Relaxed structures: V2WSi6

In V2WSi6, a fraction x of the Si atoms was replaced by Ge. Every composition used one cell of 9 atoms with 6 of these sites, and the atoms and the lattice relaxed.

V2WSi5Ge (C2), relaxed in PBEsol:
{"group": "C2", "cell": {"a": 4.615, "b": 7.964, "c": 6.391, "beta": 90.04}, "sites": [["Ge", "2a", 0, 0.334, 0], ["Si", "2a", 0, 0.6641, 0], ["Si", "4c", 0.239, 0.5831, 0.6635], ["Si", "4c", 0.2442, 0.4191, 0.3422], ["V", "4c", 0.2471, 0.749, 0.335], ["W", "2a", 0, 0.9996, 0]]}

V2WSi5Ge (C2), relaxed in HSE06:
{"group": "C2", "cell": {"a": 4.615, "b": 7.961, "c": 6.372, "beta": 90.11}, "sites": [["Ge", "2a", 0, 0.3341, 0], ["Si", "2a", 0, 0.6641, 0], ["Si", "4c", 0.2382, 0.5825, 0.6633], ["Si", "4c", 0.2435, 0.4195, 0.3425], ["V", "4c", 0.247, 0.7491, 0.3361], ["W", "2a", 0, 0.9997, 0]]}

V2WSi3Ge3 (C2), relaxed in PBEsol:
{"group": "C2", "cell": {"a": 4.679, "b": 8.087, "c": 6.47, "beta": 90.17}, "sites": [["Ge", "2a", 0, 0.6662, 0], ["Ge", "4c", 0.2421, 0.4163, 0.3383], ["Si", "2a", 0, 0.3345, 0], ["Si", "4c", 0.2438, 0.5839, 0.6631], ["V", "4c", 0.2471, 0.2485, 0.6677], ["W", "2a", 0, 0.0019, 0]]}

V2WSi3Ge3 (C2), relaxed in HSE06:
{"group": "C2", "cell": {"a": 4.68, "b": 8.088, "c": 6.454, "beta": 90.16}, "sites": [["Ge", "2a", 0, 0.666, 0], ["Ge", "4c", 0.2415, 0.4169, 0.3382], ["Si", "2a", 0, 0.3345, 0], ["Si", "4c", 0.2427, 0.5834, 0.6626], ["V", "4c", 0.2473, 0.2486, 0.667], ["W", "2a", 0, 0.0017, 0]]}

V2WSiGe5 (P1), relaxed in PBEsol:
9
Lattice="-0.0001 -4.1094 -2.3789 -0.0033 4.1075 -2.3756 6.5359 -0.0026 0.0049" pbc="T T T"
V 2.169 2.05 -3.562
Ge 2.205 -0.7 -3.534
Ge 4.337 0.694 -3.542
Ge 6.522 -1.375 -2.376
Ge 0.026 1.37 -2.366
Ge 4.302 -0.671 -1.196
Si 2.196 0.686 -1.217
V 4.342 2.03 -1.186
W 0.027 0.006 -0.017

V2WSiGe5 (P1), relaxed in HSE06:
9
Lattice="0.0016 -4.1119 -2.3813 -0.0063 4.1084 -2.3752 6.5228 -0.0064 0.0066" pbc="T T T"
V 2.168 2.051 -3.559
Ge 2.2 -0.696 -3.527
Ge 4.328 0.685 -3.542
Ge 6.506 -1.381 -2.378
Ge 0.026 1.37 -2.365
Ge 4.294 -0.67 -1.196
Si 2.195 0.679 -1.226
V 4.32 2.028 -1.185
W 0.033 0.006 -0.018

V2WGe6 (C222), relaxed in r2SCAN:
{"group": "C222", "cell": {"a": 4.81, "b": 8.323, "c": 6.587}, "sites": [["Ge", "4g", 0, 0.3328, 0], ["Ge", "8l", 0.2453, 0.4159, 0.3369], ["V", "4k", 0.25, 0.25, 0.6676], ["W", "2a", 0, 0, 0]]}

V2WGe6 (C222), relaxed in PBEsol:
{"group": "C222", "cell": {"a": 4.785, "b": 8.28, "c": 6.574}, "sites": [["Ge", "4g", 0, 0.3327, 0], ["Ge", "8l", 0.2459, 0.4155, 0.3371], ["V", "4k", 0.25, 0.25, 0.6677], ["W", "2a", 0, 0, 0]]}

V2WGe6 (C222), relaxed in HSE06:
{"group": "C222", "cell": {"a": 4.787, "b": 8.285, "c": 6.562}, "sites": [["Ge", "4g", 0, 0.3327, 0], ["Ge", "8l", 0.245, 0.4162, 0.3372], ["V", "4k", 0.25, 0.25, 0.6668], ["W", "2a", 0, 0, 0]]}
